Relaxed surfaces of Ba2Cu3 (Cmcm)

Miller indices refer to the conventional cell with roughly a = 4.5 Å, b = 28.8 Å, c = 4.3 Å. A slab's termination, or an adsorbate's site, needn't be the most stable one. Unless it was free, the lattice is the bulk crystal's, which may come from another functional.

A (010) slab (4 Ba and 6 Cu atoms), relaxed in r2SCAN:
10
Lattice="4.3828 0 0 0 4.4502 0 0 0 27.0518" pbc="T T F"
Ba 3.287 0 7.918
Cu 1.096 2.225 9.232
Cu 3.287 2.225 10.362
Ba 1.096 0 11.666
Cu 3.287 2.225 12.895
Cu 1.096 2.225 14.157
Ba 3.287 0 15.386
Cu 1.096 2.225 16.69
Cu 3.287 2.225 17.82
Ba 1.096 0 19.134

A (010) slab with Cl added as an adsorbate (8 Ba, 1 Cl and 12 Cu atoms), relaxed in r2SCAN with the first 10 atoms held:
21
Lattice="4.3828 4.4502 0 -4.3828 4.4502 0 0 0 27.0518" pbc="T T F"
Ba -1.096 4.45 6.668
Ba 3.287 4.45 6.668
Cu 1.096 2.225 7.982
Cu 1.096 6.675 7.982
Cu -1.096 2.225 9.112
Cu -1.096 6.675 9.112
Ba -3.287 4.45 10.416
Ba 1.096 4.45 10.416
Cu -1.096 2.225 11.645
Cu -1.096 6.675 11.645
Cu 1.099 2.225 12.915
Cu 1.092 6.675 12.915
Ba 3.287 4.45 14.138
Ba -1.096 4.451 14.138
Cu 1.05 2.225 15.461
Cu 1.141 6.675 15.461
Cu -1.096 6.675 16.386
Cu -1.096 2.225 16.67
Ba -3.287 4.45 18
Ba 1.096 4.45 18
Cl -1.096 6.675 19.375

A (010) slab with Cl added as an adsorbate (8 Ba, 1 Cl and 12 Cu atoms), relaxed in r2SCAN with the first 10 atoms held:
21
Lattice="4.3828 4.4502 0 -4.3828 4.4502 0 0 0 27.0518" pbc="T T F"
Ba -1.096 4.45 6.668
Ba 3.287 4.45 6.668
Cu 1.096 2.225 7.982
Cu 1.096 6.675 7.982
Cu -1.096 2.225 9.112
Cu -1.096 6.675 9.112
Ba -3.287 4.45 10.416
Ba 1.096 4.45 10.416
Cu -1.096 2.225 11.645
Cu -1.096 6.675 11.645
Cu 1.097 2.226 12.912
Cu 1.097 6.674 12.912
Ba 3.289 4.45 14.127
Ba -1.093 4.45 14.151
Cu 1.099 2.225 15.442
Cu 1.099 6.676 15.442
Cu -1.092 2.244 16.501
Cu -1.092 6.656 16.501
Ba -3.377 4.45 17.957
Ba 1.205 4.45 17.954
Cl 3.297 4.45 20.08

A (010) slab with OH added as an adsorbate (8 Ba, 12 Cu, 1 H and 1 O atoms), relaxed in r2SCAN with the first 10 atoms held:
22
Lattice="4.3828 4.4502 0 -4.3828 4.4502 0 0 0 27.0518" pbc="T T F"
Ba -1.096 4.45 6.668
Ba 3.287 4.45 6.668
Cu 1.096 2.225 7.982
Cu 1.096 6.675 7.982
Cu -1.096 2.225 9.112
Cu -1.096 6.675 9.112
Ba -3.287 4.45 10.416
Ba 1.096 4.45 10.416
Cu -1.096 2.225 11.645
Cu -1.096 6.675 11.645
Cu 1.096 2.225 12.917
Cu 1.096 6.675 12.917
Ba -1.095 4.45 14.125
Ba 3.287 4.45 14.158
Cu 1.096 2.225 15.453
Cu 1.096 6.675 15.453
Cu -1.095 2.177 16.497
Cu -1.095 6.723 16.497
Ba -3.101 4.45 17.99
Ba 0.911 4.45 17.989
O -1.094 4.45 19.544
H -1.094 4.45 20.505
